Relaxed surfaces of Ba3Bi2O8 (R-3m)

Miller indices refer to the conventional cell with roughly a = 6.1 Å, c = 21.8 Å. A slab's termination, or an adsorbate's site, needn't be the most stable one. Unless it was free, the lattice is the bulk crystal's, which may come from another functional.

A (11-26) slab (12 Ba, 8 Bi and 32 O atoms), relaxed in r2SCAN with the first 22 atoms held:
52
Lattice="10.1804 0 0 -3.7942 10.0739 0 0 0 24.9186" pbc="T T F"
Ba 2.127 4.635 10.825
O 6.206 1.329 10.95
O 7.422 4.713 11.013
O 4.21 6.328 11.074
Ba 8.978 1.464 11.282
O -0.227 6.675 11.49
O 6.741 8.29 11.55
O 1.57 1.6 11.613
Ba 1.855 8.367 11.738
O 4.21 3.603 12.189
Bi -1.351 5.243 12.308
Bi 5.333 2.009 12.61
O -0.227 3.648 12.729
Ba -1.667 8.958 13.18
O 2.412 5.651 13.305
O 4.21 0.577 13.429
O 3.628 9.035 13.369
Ba 5.184 5.787 13.637
O -0.227 0.923 13.845
O 6.741 2.539 13.905
O -2.224 5.923 13.969
Ba 1.855 2.616 14.094
Bi -0.62 3.004 7.838
O 7.636 2.527 8.439
Ba 6.179 0.312 8.579
O 6.588 6.892 8.668
O 0.24 1.497 8.997
Ba -0.958 6.893 9.021
O -0.101 4.515 9.115
O 1.401 8.071 9.193
O 3.363 2.711 9.27
Ba 5.654 4.014 9.449
O 3.905 6.179 9.573
O 0.373 9.095 9.588
Bi 2.225 1.063 9.738
O 4.219 9.281 9.975
Bi 5.493 7.764 10.067
O 6.15 8.044 14.943
Bi 4.875 9.561 14.851
Bi 1.757 6.189 15.181
O 0.077 1.073 15.345
O -0.185 8.231 15.33
Ba 8.508 3.237 15.47
O 0.62 4.54 15.649
O -1.213 9.254 15.726
O 4.083 2.737 15.803
Ba 4.94 0.358 15.898
O 3.742 5.754 15.922
O 7.574 0.359 16.25
Ba -2.197 6.939 16.34
O 6.526 4.724 16.479
Bi 4.602 4.248 17.081

A (11-26) slab (12 Ba, 8 Bi and 32 O atoms), relaxed in r2SCAN with the first 26 atoms held:
52
Lattice="10.1804 0 0 -3.7942 10.0739 0 0 0 24.9186" pbc="T T F"
Bi -0.62 3.004 6.588
O 7.636 2.527 7.189
Ba 6.179 0.312 7.329
O 6.588 6.892 7.418
O 0.24 1.497 7.747
Ba -0.958 6.893 7.771
O -0.101 4.515 7.865
O 1.401 8.071 7.943
O 3.363 2.711 8.02
Ba 5.654 4.014 8.199
O 3.905 6.179 8.323
O 0.373 9.095 8.338
Bi 2.225 1.063 8.488
O 4.219 9.281 8.725
Bi 5.493 7.764 8.817
Ba 2.127 4.635 9.575
O 6.206 1.329 9.7
O 7.422 4.713 9.763
O 4.21 6.328 9.824
Ba 8.978 1.464 10.032
O -0.227 6.675 10.24
O 6.741 8.29 10.3
O 1.57 1.6 10.363
Ba 1.855 8.367 10.488
O 4.21 3.603 10.939
Bi -1.351 5.243 11.058
Bi 5.351 1.975 11.432
O -0.293 3.597 11.466
O 4.342 0.256 11.81
Ba -1.865 9.298 12.026
O 2.14 5.779 12.137
Ba 5.068 5.883 12.326
O 7.1 1.671 12.386
O 9.788 0.698 12.644
Ba 2.055 3.082 12.704
O 7.733 5.534 12.701
O 3.486 8.385 12.797
O -0.056 7.813 13.389
O 0.621 1.065 13.644
O 4.587 2.371 13.721
Bi 4.949 9.324 13.795
O 6.356 7.933 13.902
Ba 8.613 2.945 14.003
Bi 1.748 6.253 14.099
Ba 1.526 9.971 14.203
O 0.346 4.767 14.428
O 3.665 5.045 14.426
O -0.626 8.665 14.473
Ba -1.889 6.481 14.949
O 6.628 4.388 15.11
O 7.911 0.35 15.21
Bi 4.778 3.614 15.408

A (01-15) slab with OH added as an adsorbate (9 Ba, 6 Bi, 1 H and 25 O atoms, net moment 1 μB), relaxed in r2SCAN with the first 25 atoms held:
41
Lattice="6.215 0 0 3.1075 11.5156 0 0 0 25.4404" pbc="T T F"
O 1.783 1.008 7.201
O 4.432 1.008 7.201
O 6.215 3.759 7.246
O 6.215 7.421 7.388
Bi 6.215 0.798 8.035
Ba 6.215 10.312 7.958
Ba 3.107 3.081 8.133
Bi 6.215 5.541 8.12
Ba 3.107 7.714 8.303
O 3.107 10.279 8.277
O 1.691 5.405 9.213
O 4.524 5.405 9.213
O 6.215 1.519 9.911
O 3.107 0.077 10.025
O 4.58 8.4 10.275
O 7.85 8.4 10.275
O 3.107 3.197 10.89
Bi 6.215 8.069 11.369
Ba 6.215 3.557 11.487
Ba 3.107 5.833 11.453
Ba 3.107 10.453 11.47
Bi 3.107 1.322 11.571
O 6.215 6.193 12.051
O 1.472 0.991 12.666
O 4.743 0.991 12.666
O 6.427 9.505 12.72
O 3.521 7.887 13.021
O 1.697 4.247 13.703
O 4.9 3.866 13.928
O 3.094 10.603 14.598
Ba 6.313 1.621 14.65
Ba 6.19 6.231 14.717
Bi 3.164 8.581 14.872
Ba 6.273 10.586 14.919
Bi 3.176 3.761 15.017
O 2.869 1.713 15.413
O 3.472 6.083 15.517
O 7.538 8.31 15.549
O 4.856 8.484 15.941
H 4.489 7.09 16.744
O 4.236 6.11 16.773

A (01-15) slab with OH added as an adsorbate (9 Ba, 6 Bi, 1 H and 25 O atoms, net moment 1 μB), relaxed in HSE06+D4 with the first 25 atoms held:
41
Lattice="6.215 0 0 3.1075 11.5156 0 0 0 25.4404" pbc="T T F"
O 1.783 1.008 7.201
O 4.432 1.008 7.201
O 6.215 3.759 7.246
O 6.215 7.421 7.388
Bi 6.215 0.798 8.035
Ba 6.215 10.312 7.958
Ba 3.107 3.081 8.133
Bi 6.215 5.541 8.12
Ba 3.107 7.714 8.303
O 3.107 10.279 8.277
O 1.691 5.405 9.213
O 4.524 5.405 9.213
O 6.215 1.519 9.911
O 3.107 0.077 10.025
O 4.58 8.4 10.275
O 7.85 8.4 10.275
O 3.107 3.197 10.89
Bi 6.215 8.069 11.369
Ba 6.215 3.557 11.487
Ba 3.107 5.833 11.453
Ba 3.107 10.453 11.47
Bi 3.107 1.322 11.571
O 6.215 6.193 12.051
O 1.472 0.991 12.666
O 4.743 0.991 12.666
O 6.363 9.464 12.741
O 3.447 7.909 12.971
O 1.843 4.326 13.623
O 5.003 3.81 13.955
Ba 6.347 1.557 14.641
O 3.007 10.564 14.592
Ba 6.282 6.187 14.689
Bi 3.194 8.561 14.824
Ba 6.373 10.53 14.922
Bi 3.243 3.758 14.964
O 2.852 1.73 15.378
O 3.583 6.042 15.472
O 7.61 8.236 15.539
O 4.881 8.49 15.858
O 4.34 6.099 16.703
H 4.557 7.077 16.69

A (01-15) slab (12 Ba, 8 Bi and 32 O atoms), relaxed in r2SCAN with the first 20 atoms held:
52
Lattice="6.2622 0 0 3.1311 11.5213 0 0 0 28.7902" pbc="T T F"
O 3.131 3.001 12.14
Bi 6.262 7.902 12.622
Ba 3.131 5.64 12.676
Ba 3.131 10.279 12.714
Bi 3.131 1.134 12.805
Ba 6.262 3.396 12.751
O 6.262 6.036 13.287
O 1.506 0.792 13.886
O 4.756 0.792 13.886
O 6.262 9.121 14.164
O 3.131 7.182 14.626
O 1.506 3.99 14.904
O 4.756 3.99 14.904
O 3.131 10.267 15.503
Ba 6.262 1.386 16.039
Bi 3.131 3.648 15.985
Ba 6.262 6.024 16.077
Ba 6.262 10.662 16.114
Bi 3.131 8.401 16.168
O 3.131 1.781 16.65
O 6.262 3.651 8.422
O 1.811 0.884 8.539
O 4.451 0.884 8.539
O 6.262 7.314 8.669
Bi 6.262 0.649 9.308
Ba 3.131 3.017 9.335
Bi 6.262 5.411 9.339
Ba 6.262 10.177 9.254
O 3.131 10.134 9.508
Ba 3.131 7.575 9.576
O 1.703 5.244 10.409
O 4.559 5.244 10.409
O 6.262 1.34 11.189
O 6.262 11.173 11.476
O 4.589 8.217 11.575
O 7.936 8.217 11.575
O 4.805 8.086 17.215
O 7.72 8.086 17.215
O 3.131 5.13 17.314
O 6.262 3.441 17.601
O 4.835 11.058 18.381
O 7.69 11.058 18.381
Ba 6.262 8.728 19.214
O 6.262 6.169 19.282
Ba 3.131 1.765 19.455
Bi 6.262 4.132 19.482
Ba 3.131 6.126 19.536
Bi 3.131 10.892 19.452
O 3.131 8.989 20.121
O 1.811 3.898 20.251
O 4.451 3.898 20.251
O 6.262 1.131 20.369

A (11-23) slab (12 Ba, 8 Bi and 32 O atoms), relaxed in r2SCAN with the first 26 atoms held:
52
Lattice="8.0071 0 0 2.4487 10.5663 0 0 0 29.1317" pbc="T T F"
Ba 3.782 10.257 11.966
O 3.22 4.892 12.256
Bi 3.363 2.932 12.512
O 9.168 9.972 12.519
O 7.897 4.7 12.628
O 6 9.743 12.963
Ba 5.558 6.134 13.132
O 5.117 2.525 13.301
O 3.22 7.569 13.636
O 1.948 2.296 13.745
Bi 7.754 9.337 13.752
O 7.897 7.377 14.008
Ba 7.335 2.011 14.298
Ba 1.333 5.258 14.833
O 3.22 10.459 15.124
O 6.72 4.973 15.387
Bi 3.363 8.499 15.379
O 7.897 10.267 15.496
O 3.551 4.744 15.831
Ba 3.11 1.135 16
O 5.117 8.092 16.168
O 0.771 2.569 16.503
Bi 5.305 4.338 16.62
O 1.948 7.863 16.613
O 5.448 2.378 16.875
Ba 7.335 7.578 17.166
O 4.922 6.422 8.285
Ba 3.65 4.44 9.213
O 6.4 9.498 9.452
Bi 5.567 7.701 9.654
O 1.144 4.661 9.793
O 5.822 3.523 10.11
Ba 5.436 0.746 10.548
O 3.207 2.014 10.739
O 3.837 7.919 10.716
Bi 7.681 3.782 10.839
O 6.824 6.71 10.895
O 7.869 1.82 11.294
Ba 9.484 6.865 11.527
Ba 7.191 0.404 17.604
O 8.806 5.449 17.838
O 1.844 0.56 18.237
Bi 0.987 3.487 18.293
O 5.461 5.255 18.393
O 7.279 9.917 18.415
Ba 3.232 6.524 18.584
O 2.846 3.747 19.021
O 7.524 2.608 19.338
Bi 5.55 10.135 19.478
O 4.717 8.338 19.68
Ba 5.018 2.829 19.918
O 3.746 0.847 20.847

A (0001) slab (6 Ba, 4 Bi and 16 O atoms), relaxed in r2SCAN with the first 10 atoms held:
26
Lattice="6.2622 0 0 -3.1311 5.4232 0 0 0 28.7561" pbc="T T F"
Bi 0 0 12.351
O 0 1.877 12.987
O -1.506 4.485 12.987
O 1.506 4.485 12.987
Ba 3.131 1.808 13.712
Ba 0 3.615 15.044
O 1.625 0.938 15.769
O 4.637 0.938 15.769
O 3.131 3.546 15.769
Bi 0 0 16.405
Ba 0 0 8.05
O -1.511 2.743 8.541
O 1.511 2.743 8.541
O 0 5.361 8.541
Bi 3.131 1.808 9.233
O 0 0 10.358
Ba 0 3.615 10.665
O 3.131 1.808 11.229
O 0 3.615 17.527
Ba 3.131 1.808 18.091
O 0 0 18.398
Bi 0 3.615 19.523
O 3.131 0.063 20.215
O 1.62 2.68 20.215
O 4.642 2.68 20.215
Ba 0 0 20.706

A (01-15) slab (18 Ba, 12 Bi and 48 O atoms), relaxed in r2SCAN with the first 26 atoms held:
78
Lattice="6.2622 0 0 3.1311 11.5213 0 0 0 35.5161" pbc="T T F"
O 3.131 7.182 14.626
O 1.506 3.99 14.904
O 4.756 3.99 14.904
O 3.131 10.267 15.503
Ba 6.262 1.386 16.039
Bi 3.131 3.648 15.985
Ba 6.262 6.024 16.077
Ba 6.262 10.662 16.114
Bi 3.131 8.401 16.168
O 3.131 1.781 16.65
O 4.756 8.059 17.249
O 7.768 8.059 17.249
O 3.131 4.867 17.527
O 6.262 2.927 17.989
O 4.756 11.256 18.267
O 7.768 11.256 18.267
O 6.262 6.013 18.866
Bi 3.131 10.914 19.348
Ba 3.131 1.77 19.44
Ba 6.262 8.652 19.402
Bi 6.262 4.146 19.531
Ba 3.131 6.408 19.477
O 3.131 9.048 20.013
O 1.625 3.804 20.612
O 4.637 3.804 20.612
O 6.262 0.612 20.89
O 6.262 3.606 8.519
O 1.842 0.825 8.643
O 4.42 0.825 8.643
O 6.262 7.274 8.708
Ba 3.131 3.049 9.245
Bi 6.262 0.591 9.327
Bi 6.262 5.385 9.421
Ba 6.262 10.054 9.383
O 3.131 10.08 9.504
Ba 3.131 7.529 9.636
O 1.755 5.239 10.398
O 4.508 5.239 10.398
O 6.262 1.157 11.254
O 4.614 8.248 11.61
O 7.91 8.248 11.61
O 6.262 10.863 11.747
O 3.131 2.855 11.924
Bi 6.262 7.856 12.679
Ba 3.131 10.33 12.697
Bi 3.131 1.038 12.789
Ba 6.262 3.219 12.799
Ba 3.131 5.567 12.75
O 6.262 5.896 13.124
O 1.525 0.862 13.958
O 4.737 0.862 13.958
O 6.262 8.726 14.461
O 6.262 10.589 21.055
O 4.656 6.931 21.558
O 7.868 6.931 21.558
O 3.131 1.898 22.392
Ba 3.131 4.575 22.717
Bi 6.262 6.756 22.727
Ba 6.262 2.227 22.766
Ba 3.131 8.985 22.819
Bi 6.262 11.459 22.837
O 6.262 4.939 23.592
O 6.262 8.452 23.769
O 4.614 11.067 23.906
O 7.91 11.067 23.906
O 3.131 6.636 24.262
O 1.377 2.554 25.118
O 4.886 2.554 25.118
Ba 6.262 0.265 25.88
O 3.131 9.235 26.012
Bi 3.131 2.409 26.095
Ba 6.262 9.261 26.133
Bi 3.131 7.202 26.189
Ba 6.262 4.745 26.272
O 3.131 0.519 26.808
O 4.973 6.969 26.873
O 7.551 6.969 26.873
O 3.131 4.188 26.997

A (11-23) slab (18 Ba, 12 Bi and 48 O atoms), relaxed in r2SCAN with the first 26 atoms held:
78
Lattice="8.0071 0 0 2.4487 10.5663 0 0 0 34.8672" pbc="T T F"
Ba 1.333 5.258 14.833
O 3.22 10.459 15.124
O 6.72 4.973 15.387
Bi 3.363 8.499 15.379
O 7.897 10.267 15.496
O 3.551 4.744 15.831
Ba 3.11 1.135 16
O 5.117 8.092 16.168
O 0.771 2.569 16.503
Bi 5.305 4.338 16.62
O 1.948 7.863 16.613
O 5.448 2.378 16.875
Ba 7.335 7.578 17.166
Ba 6.892 0.259 17.701
O 8.778 5.459 17.992
Bi 0.914 3.499 18.247
O 6.72 10.54 18.254
O 5.448 5.268 18.364
O 3.551 10.311 18.699
Ba 3.11 6.702 18.867
O 2.668 3.093 19.036
O 8.778 8.136 19.371
O 7.507 2.864 19.481
Bi 5.305 9.904 19.488
O 5.448 7.945 19.743
Ba 4.886 2.579 20.034
O 5.025 6.481 8.223
Ba 3.664 4.587 9.341
Bi 5.521 7.72 9.679
O 5.982 9.667 9.678
O 1.132 4.683 9.88
O 5.832 3.466 10.034
Ba 5.408 0.788 10.522
O 3.751 7.771 10.686
O 3.084 1.977 10.795
Bi 7.654 3.754 10.844
O 6.819 6.81 10.928
O 7.859 1.79 11.307
Ba 9.456 6.939 11.613
Ba 3.923 10.319 11.652
O 3.477 4.879 12.117
O 9.019 9.718 12.247
Bi 3.377 2.919 12.538
O 7.713 4.55 12.69
O 5.003 1.934 13.173
Ba 5.548 6.339 13.248
O 5.789 9.524 13.172
O 3.086 7.395 13.729
Bi 7.691 9.36 13.737
O 1.966 2.554 13.888
O 7.923 7.395 14.053
Ba 7.363 2.073 14.258
Ba 6.864 5.764 20.609
O 6.303 0.442 20.814
O 4.253 5.283 20.98
O 3.133 0.442 21.138
Bi 8.984 9.043 21.13
Ba 0.671 1.497 21.619
O 9.223 5.903 21.694
O 2.879 8.879 21.695
O 6.514 3.287 22.177
Bi 2.842 4.918 22.329
O 7.656 8.685 22.62
O 2.742 2.958 22.75
Ba 4.745 8.085 23.215
Ba 4.771 0.898 23.254
O 6.368 6.047 23.56
O 7.407 1.027 23.939
Bi 6.573 4.083 24.024
O 3.135 5.86 24.072
O 2.468 0.066 24.181
Ba 8.818 7.049 24.345
O 8.395 4.37 24.833
O 5.087 3.154 24.987
Bi 0.698 0.117 25.188
O 2.686 8.736 25.189
Ba 2.555 3.25 25.527
O 1.194 1.356 26.644
